Relaxed structures: amorphous Al57Hf43 oxynitride with 23% N

A learned potential made each cell by melting and quenching, and DFT then relaxed it at 0 K.

A cell of the glass, with its volume free (Al22Hf17N14O46), relaxed in r2SCAN+rVV10:
99
Lattice="10.4873 0 0 0 10.4873 0 0 0 10.4873" pbc="T T T"
O 0.111 6.569 0.092
N 3.803 10.112 0.142
O 1.324 1.179 0.216
Hf 9.566 8.399 0.29
N 2.607 5.088 0.382
Al 8.065 1.191 0.506
O 7.445 6.326 0.618
O 5.081 4.369 0.863
O 0.81 9.017 0.887
Al 5.474 9.981 1.022
Hf 2.266 2.908 1.219
O 0.549 3.82 1.434
Hf 4.26 6.149 1.396
O 6.685 0.736 1.489
O 9.225 1.881 1.595
Al 9.209 3.711 1.584
Hf 2.152 10.198 1.611
O 7.362 3.93 1.935
Hf 0.872 5.793 2.017
O 8.713 8.208 2.027
O 2.593 6.888 2.347
O 9.452 5.226 2.515
Hf 7.729 6.295 2.579
N 1.737 1.609 2.802
Al 10.353 1.428 2.87
O 5.183 9.891 2.856
O 3.595 3.473 2.951
N 5.666 5.988 2.966
Al 6.521 0.512 3.312
Hf 5.563 3.962 3.353
N 2.559 9.419 3.425
O 0 10.321 3.548
N 0.07 7.055 3.736
O 1.451 4.907 3.835
O 6.607 2.212 3.899
O 9.919 2.806 3.893
O 7.98 10.419 4.024
Hf 9.327 8.708 4.106
O 7.53 7.534 4.165
Hf 1.92 3.034 4.336
Hf 2.129 7.505 4.27
Al 8.214 2.762 4.531
Al 4.183 9.585 4.471
N 8.083 4.591 4.701
Al 1.509 10.346 4.706
Hf 10.022 5.363 4.886
Hf 5.67 6.779 4.953
N 4.027 7.833 5.096
O 5.777 10.338 5.377
N 5.37 4.743 5.45
O 0.919 8.851 5.507
O 1.04 1.453 5.701
O 3.321 2.703 5.73
Al 7.67 0.029 5.854
O 8.642 1.691 5.928
N 3.092 10.28 5.905
O 0.756 3.916 6.117
O 8.697 9.056 6.058
O 1.904 6.591 6.263
Hf 7.417 4.904 6.62
Al 2.679 1.327 6.687
Al 10.197 2.404 6.687
N 9.308 6.118 6.709
O 6.744 6.949 6.678
O 6.707 2.958 6.99
Hf 4.773 3.466 6.983
Al 8.364 7.649 7.044
Al 1.788 5.062 7.088
Hf 2.236 8.626 7.129
Al 5.22 10.429 7.104
O 8.978 3.697 7.626
N 7.065 0.212 7.66
O 4.41 1.413 7.78
Al 7.93 1.994 7.95
O 3.183 4.419 7.954
O 4.271 9.169 7.972
O 9.809 1.466 8.181
O 2.035 1.424 8.308
O 0.956 9.545 8.35
O 0.872 5.29 8.538
Hf 9.389 5.448 8.845
O 7.303 5.545 8.781
O 5.387 4.026 8.87
N 8.386 7.935 8.914
O 2.532 7.556 9.005
Al 7.677 9.674 9.009
Al 0.607 0.644 9.06
Al 3.463 1.066 9.356
Al 3.977 8.472 9.56
O 7.414 2.233 9.73
Al 3.876 4.247 9.713
Al 1.707 6.229 9.741
Al 6.736 7.224 9.767
O 3.602 2.552 10.243
O 8.918 10.337 10.182
Hf 6.858 4.198 10.32
N 4.935 7.107 10.278
O 6.484 9.161 10.254
O 8.975 4.211 10.373

A cell of the glass, with its volume free (Al22Hf17N14O46), relaxed in r2SCAN+rVV10:
99
Lattice="10.5285 0 0 0 10.5285 0 0 0 10.5285" pbc="T T T"
O 1.837 9.004 0.019
Hf 0.886 2.098 0.208
O 0.277 6.597 0.157
Hf 8.899 7.56 0.2
Al 3.833 2.651 0.422
O 5.245 1.527 0.489
O 7.548 3.401 0.797
O 10.281 3.775 0.771
Hf 6.595 5.094 0.885
O 7.316 0.198 0.952
O 4.763 4.107 1.105
N 6.858 7.32 1.182
O 4.212 9.469 1.249
Al 9.069 0.188 1.282
Al 1.864 6.436 1.399
O 9.664 9.057 1.421
O 2.412 2.922 1.5
Al 0.928 9.297 1.475
O 0.855 0.491 1.837
Hf 5.564 0.264 2.015
O 9.213 6.339 2.033
O 3.623 6.424 2.045
Al 10.092 4.789 2.152
Al 3.646 8.182 2.376
O 1.28 5.094 2.519
Al 4.407 4.963 2.61
N 1.774 8.106 2.551
O 9.086 1.126 2.766
O 6.065 5.466 2.87
Al 6.369 7.277 2.987
O 6.324 2.297 3.119
Al 2.056 3.526 3.131
O 4.186 0.864 3.438
Al 0.221 1.001 3.421
N 4.941 8.361 3.642
O 9.174 4.548 3.652
Al 7.671 1.387 3.752
Al 9.099 6.424 3.813
O 6.75 10.395 3.796
O 0.875 2.514 3.895
N 3.736 3.888 3.936
Al 4.861 2.413 4.1
N 7.515 7.02 4.429
O 0.194 10.113 4.477
Hf 1.335 8.16 4.604
N 10.455 6.805 4.933
Hf 5.061 10.191 4.967
O 8.57 1.951 5.127
Al 8.927 3.738 5.143
O 2.706 6.678 5.163
Al 4.306 7.637 5.316
O 5.036 6.022 5.375
O 3.21 9.239 5.437
Al 6.731 5.605 5.453
Al 3.58 4.931 5.568
O 5.313 1.642 5.705
Al 7.456 7.997 5.981
N 7.337 4.029 6.128
O 2.053 4.125 6.059
Al 10.014 10.023 6.141
N 5.743 8.766 6.333
Hf 0.735 5.612 6.418
O 8.463 9.299 6.457
N 10.038 3.897 6.556
O 0.875 8.985 6.596
Al 2.357 9.996 6.846
N 2.696 1.254 6.938
O 7.262 6.512 7.009
Hf 1.022 2.513 7.095
O 4.397 4.296 7.095
Hf 8.221 2.256 7.172
N 10.077 0.955 7.294
Hf 4.406 2.229 7.569
O 2.397 6.313 7.701
Hf 6.349 9.541 8.15
Hf 7.088 4.9 8.212
O 10.45 6.255 8.166
O 2.701 9.084 8.284
O 7.742 0.538 8.442
O 6.392 2.755 8.393
O 4.943 0.434 8.473
Al 9.534 0.008 8.842
O 8.601 3.428 8.805
Hf 3.685 5.237 8.903
N 1.006 3.231 8.998
Hf 1.299 7.654 8.996
O 10.043 8.856 9.223
O 3.803 3.288 9.298
O 7.494 8.287 9.3
Hf 10.145 4.669 9.424
O 5.01 8.618 9.393
N 5.636 5.734 9.506
O 8.253 5.665 9.884
Hf 3.529 9.995 9.869
Al 6.086 7.474 10.072
Hf 7.33 1.889 10.161
O 2.602 6.325 10.236
N 9.539 1.119 10.321
O 2.687 1.214 10.269

A cell of the glass, with its volume free (Al24Hf17N14O49), relaxed in r2SCAN+rVV10:
104
Lattice="10.8392 0 0 0 10.8392 0 0 0 10.8392" pbc="T T T"
N 4.717 8.726 0.132
Hf 8.466 3.605 0.241
O 1.023 4.658 0.161
N 9.506 8.558 0.291
Al 4.14 1.385 0.382
O 9.384 1.951 0.448
N 3.874 3.214 0.431
Al 8.277 7.176 0.419
Hf 9.531 10.783 0.44
Al 0.384 7.919 0.46
O 1.882 8.746 0.531
O 5.637 5.527 0.656
O 2.938 0.155 0.982
Al 5.176 7.178 1.017
Hf 6.328 9.908 0.968
O 8.472 5.563 1.164
O 5.611 0.983 1.303
O 6.889 7.788 1.328
Al 3.403 8.916 1.598
O 7.161 3.391 1.905
Hf 0.748 5.101 2.01
O 10.76 0.004 2.12
O 0.401 7.125 2.09
O 3.77 7.212 2.107
Al 3.661 3.648 2.2
N 7.881 10.62 2.217
O 2.563 4.96 2.636
Hf 6.915 5.268 2.691
O 5.151 9.499 2.655
Hf 1.866 0.509 2.837
Hf 6.955 1.612 2.783
O 2.905 2.195 2.807
O 10.586 3.652 2.776
O 2.201 9.332 2.875
O 4.958 4.309 3.314
Al 0.998 8.213 3.434
O 5.862 6.825 3.588
Al 6.298 8.572 3.704
Hf 9.317 10.565 3.684
O 8.798 1.744 3.778
Hf 3.829 6.23 4.042
O 8.205 5.139 4.093
O 8.023 8.682 4.102
Al 10.251 2.688 4.195
N 5.626 1.63 4.343
O 0.547 1.247 4.395
O 1.926 7.11 4.447
O 10.628 9.08 4.374
O 2.957 0.069 4.564
Al 4.7 0.081 4.874
Al 4.283 3.282 4.996
O 5.612 9.404 5.149
N 3.231 4.798 5.349
Al 9.297 5.242 5.423
O 10.203 6.776 5.514
Al 1.85 0.943 5.62
N 10.566 3.863 5.638
O 8.772 10.571 5.701
O 2.798 2.397 5.756
Hf 9.051 8.47 5.835
Al 1.097 6.885 5.986
O 4.571 7.052 5.971
Hf 6.381 2.028 6.303
O 8.201 2.731 6.355
N 5.377 3.693 6.478
Hf 1.628 3.918 6.469
O 4.699 0.635 6.583
Al 5.598 8.373 6.574
O 7.279 7.702 6.794
O 8.606 5.318 7.042
O 1.281 8.233 7.076
Hf 4.231 5.381 7.17
N 1.5 0.392 7.263
N 1.683 5.726 7.282
Al 8.806 0.118 7.434
Hf 9.511 3.44 7.603
O 7.17 0.751 7.847
N 9.667 9.286 7.779
Al 7.506 6.307 7.973
O 4.996 9.2 7.981
Al 0.817 9.664 7.996
Hf 3.563 0.224 8.144
O 9.763 1.443 8.069
O 0.806 3.094 8.301
O 5.985 5.604 8.493
Al 1.814 7.122 8.453
Al 0.621 1.285 8.653
N 3.643 4.092 8.721
O 3.513 6.866 8.876
N 2.575 9.49 8.976
Al 9.6 8.224 9.266
Al 4.076 8.463 9.296
O 9.081 4.22 9.37
O 8.218 7.068 9.423
Al 6.657 1.098 9.471
O 0.402 7.396 9.547
O 4.893 0.865 9.639
O 2.335 1.413 9.614
N 0.206 10.689 9.842
Hf 2.235 3.47 9.904
Hf 5.275 4.255 9.946
O 6.781 2.835 9.993
O 7.579 10.719 10.346
Al 1.883 10.301 10.478

A cell of the glass, with its volume free (Al22Hf17N14O46), relaxed in r2SCAN+rVV10:
99
Lattice="10.6105 0 0 0 10.6105 0 0 0 10.6105" pbc="T T T"
O 5.471 9.559 0.032
O 3.505 1.062 0.288
O 1.96 6.878 0.343
Al 0.778 3.411 0.401
O 6.523 6.849 0.603
N 0.376 1.576 0.881
Al 3.141 5.647 0.94
N 0.678 9.199 0.923
O 8.308 9.878 0.877
O 2.294 4.123 1.233
Al 4.583 10.569 1.249
O 9.313 7.354 1.418
O 7.859 2.424 1.495
O 10.181 4.453 1.539
Hf 2.3 8.208 1.975
O 5.672 0.903 2.094
O 3.3 9.841 2.154
N 3.839 6.698 2.251
Hf 9.541 9.323 2.31
Al 8.813 3.566 2.422
Hf 6.084 6.45 2.609
Al 7.225 1.162 2.687
Al 0.587 1.38 2.691
O 7.852 5.14 2.717
Al 2.708 3.555 2.881
Hf 9.915 6.088 2.912
O 4.415 4.04 2.975
O 6.692 8.204 3.028
O 2.257 1.853 3.184
N 1.008 7.263 3.254
N 9.948 2.497 3.52
N 8.233 10.556 3.634
N 0.392 10.323 3.708
O 6.931 2.363 3.972
N 1.685 4.611 3.988
O 9.152 8.051 4.004
Al 5.361 3.214 4.17
Hf 3.159 6.159 4.188
Al 7.514 8.99 4.342
O 5.258 6.36 4.447
Al 2.677 1.304 4.849
O 9.51 5.337 4.8
Hf 9.632 0.84 4.924
Hf 0.574 8.485 4.896
O 4.201 2.234 5.024
Hf 0.192 3.742 5.056
O 2.7 7.934 5.105
O 6.294 4.037 5.512
O 1.134 1.753 5.726
Al 7.361 2.688 5.707
O 3.825 5.034 5.741
O 3.58 0.11 5.876
O 6.704 9.244 5.903
O 9.052 2.605 6.025
Al 5.583 5.53 6.048
Al 8.733 6.287 6.142
O 7.03 6.708 6.24
Al 3.164 9.091 6.375
N 10.16 7.48 6.47
O 6.426 1.436 6.602
O 1.399 9.472 6.569
N 9.091 10.412 6.624
Al 4.555 1.473 6.694
N 0.994 4.184 6.965
Al 2.918 4.421 7.046
Al 7.317 10.547 7.029
Al 6.28 8.065 7.27
N 3.304 2.681 7.52
O 9.091 5.21 7.507
Hf 0.475 6.099 7.684
N 4.374 8.394 7.651
Hf 1.196 2.339 7.833
O 5.37 5.193 7.799
O 2.533 5.966 7.842
Hf 10.359 9.395 7.795
O 4.638 0.806 8.435
O 6.659 9.613 8.406
O 1.114 7.863 8.716
O 6.81 7.205 8.784
N 0.464 0.49 8.909
Al 4.791 9.767 8.973
Al 9.248 4.494 9.077
Hf 3.115 7.387 9.084
O 9.212 8.496 9.313
O 10.219 3.075 9.429
Hf 3.952 2.419 9.513
O 8.063 1.477 9.575
Hf 6.087 5.503 9.58
O 10.467 5.667 9.61
O 2.008 2.979 9.671
O 3.085 9.35 9.746
Al 9.756 1.382 9.98
O 7.784 4.347 9.95
O 4.127 5.86 10.112
O 5.571 3.325 10.22
Hf 7.263 8.602 10.328
Al 7.224 2.699 10.471
Hf 10.579 7.555 10.468
Hf 1.671 0.092 10.567

A cell of the glass, with its volume free (Al22Hf17N14O46), relaxed in r2SCAN+rVV10:
99
Lattice="10.6081 0 0 0 10.6081 0 0 0 10.6081" pbc="T T T"
Hf 6.31 9.989 -0.001
Al 8.708 1.234 0.336
Hf 6.052 2.526 0.385
Hf 3.26 0.636 0.54
N 9.631 2.96 0.612
Al 9.595 7.188 0.748
O 2.634 4.633 0.927
O 5.231 6.905 0.946
Al 0.229 9.517 0.916
O 2.001 9.557 0.857
O 4.453 9.552 0.911
O 10.428 5.652 1.207
N 7.976 6.493 1.184
N 7.133 1.04 1.327
Hf 3.392 7.876 1.338
N 9.823 0.278 1.623
N 6.668 4.215 1.648
O 7.016 8.985 1.61
O 2.088 1.744 1.838
Hf 8.762 4.409 1.796
O 4.57 2.013 1.917
Al 1.346 5.433 1.993
O 10.464 8.144 1.994
Al 6.621 7.375 2.079
Hf 0.138 2.018 2.293
Hf 3.16 3.45 2.66
O 2.274 6.733 2.666
Hf 7.881 10.4 2.768
O 1.225 3.971 2.981
O 9.082 2.89 3.122
O 4.38 7.926 3.182
Al 6.207 4.896 3.393
Al 4.851 1.264 3.61
O 4.424 4.88 3.584
O 6.675 6.651 3.702
Al 10.196 8.278 3.684
O 8.5 8.697 3.73
O 5.933 10.397 3.727
O 3.478 10.553 3.785
O 0.528 1.348 4.226
Al 4.64 9.291 4.23
O 3.35 2.293 4.282
Al 7.893 2.49 4.351
O 7.542 4.337 4.405
Al 2.205 0.918 4.507
O 8.313 0.663 4.585
O 6.063 2.254 4.563
O 0.907 8.933 4.62
Hf 3.648 6.575 4.778
O 9.725 6.984 4.893
Al 7.907 7.355 4.894
N 1.893 6.078 5.741
O 8.8 2.692 5.839
N 4.139 8.495 5.825
O 7.021 8.687 5.784
Al 7.744 10.283 6.015
Al 8.116 4.432 6.148
Hf 0.687 7.619 6.091
O 1.929 0.383 6.196
Hf 10.239 1.329 6.195
O 4.874 5.99 6.271
Al 5.899 2.333 6.371
O 7.657 6.27 6.387
O 1.171 2.792 6.729
Al 2.928 9.515 6.739
O 6.657 3.82 6.975
N 9.317 10.214 7.027
N 6.684 0.824 7.093
N 4.324 2.653 7.207
Hf 1.028 4.74 7.178
N 9.59 4.696 7.232
Hf 5.979 7.677 7.258
Hf 2.657 1.755 7.737
O 1.755 8.611 7.667
Hf 4.886 4.578 7.821
O 3.698 10.603 7.808
Al 8.823 6.295 7.912
O 0.026 6.859 7.936
Al 5.326 0.292 8.237
O 9.73 1.932 8.164
Al 8.108 1.132 8.316
O 2.914 4.883 8.313
O 8.023 7.844 8.294
O 5.69 6.345 8.724
O 5.748 9.188 8.674
Al 9.042 9.226 8.712
Al 1.062 7.816 9.101
Hf 9.45 3.664 9.171
O 0.708 4.489 9.289
O 8.253 5.328 9.396
O 7.667 2.461 9.567
O 2.283 1.489 9.66
N 8.187 10.514 9.684
O 5.339 4.075 9.796
Al 2.233 5.145 9.911
N 5.102 0.979 9.961
N 10.249 8.494 10.045
O 2.223 6.948 10.182
Hf 6.495 5.664 10.476

A cell of the glass, with its volume free (Al22Hf17N14O46), relaxed in r2SCAN+rVV10:
99
Lattice="10.5311 0 0 0 10.5311 0 0 0 10.5311" pbc="T T T"
O 9.491 1.085 -0.001
O 1.695 1.998 0.042
N 8.686 5.908 0.145
O 4.037 8.421 0.051
O 1.08 9.676 0.075
O 2.861 4.202 0.188
O 1.671 6.945 0.2
O 7.447 3.189 0.299
O 10.169 3.501 0.64
Hf 3.447 6.121 0.581
O 5.441 5.295 0.671
Hf 7.81 7.64 0.699
O 6.944 0.349 0.812
Hf 4.678 10.205 0.945
Al 1.412 3.545 1.004
Al 8.674 10.374 1.054
Hf 1.191 0.564 1.338
O 4.888 1.861 1.414
Al 6.682 2.011 1.353
Hf 9.39 4.967 1.824
N 2.968 10.388 2.008
O 1.01 4.873 2.138
O 6.394 7.252 2.118
O 8.487 8.938 2.183
Al 5.885 5.508 2.416
O 9.949 0.341 2.481
O 2.133 2.614 2.498
O 3.301 6.594 2.469
O 7.528 4.795 2.648
Al 3.925 2.496 2.77
Al 1.499 6.514 2.837
O 10.087 6.732 2.766
O 5.567 9.68 2.768
O 4.748 4.071 3.018
N 7.246 2.012 3.097
O 9.798 3.181 3.539
Al 6.136 0.582 3.634
O 1.444 8.245 3.674
Hf 9.73 8.524 3.682
Al 6.166 7.926 3.806
Hf 3.111 9.731 3.922
O 4.522 1.254 4.057
Hf 8.969 1.399 4.063
Hf 1.203 3.675 4.136
O 5.747 6.08 4.175
N 1.867 5.544 4.44
Hf 7.253 3.925 4.51
O 1.795 0.503 4.628
O 7.294 0.246 4.835
N 7.847 8.054 4.753
O 4.788 8.629 4.808
Hf 4.089 5.029 4.877
O 9.747 10.153 5.125
N 3.011 3.168 5.191
O 8.51 5.104 5.361
Al 4.51 2.167 5.617
Hf 1.726 7.123 5.685
O 10.211 7.479 5.697
O 8.259 2.559 5.846
N 5.645 3.677 5.788
Al 8.538 6.716 5.837
Al 8.079 9.609 5.79
O 2.596 8.981 5.933
O 0.477 3.29 6.09
N 3.616 6.396 6.333
Al 4.306 8.117 6.432
Hf 1.141 0.03 6.518
Al 2.075 2.899 6.751
N 5.24 1.179 6.983
Al 9.551 2.82 7.106
O 10.267 1.219 7.334
O 5.747 7.786 7.405
Hf 6.478 2.694 7.519
N 7.954 9.647 7.546
N 2.474 1.289 7.599
Al 10.294 7.632 7.581
N 8.65 6.841 7.732
N 1.359 6.789 7.818
Al 2.846 5.725 7.883
Al 4.02 0.272 7.952
O 2.646 3.976 8.019
N 0.42 9.275 8.03
Al 7.331 8.082 8.102
O 3.747 9.016 8.103
O 8.169 1.943 8.469
O 7.064 4.651 8.539
O 9.637 3.913 8.565
Hf 9.317 10.495 8.704
Al 8.651 5.391 8.862
Al 4.895 7.881 9.047
O 3.927 6.394 9.089
O 5.194 3.137 9.184
Hf 3.271 2.537 9.419
Hf 1.93 8.372 9.39
O 4.122 0.624 9.693
O 6.533 7.931 9.719
Al 9.029 2.743 9.959
Al 6.251 4.283 10.033
O 8.828 9.14 10.246
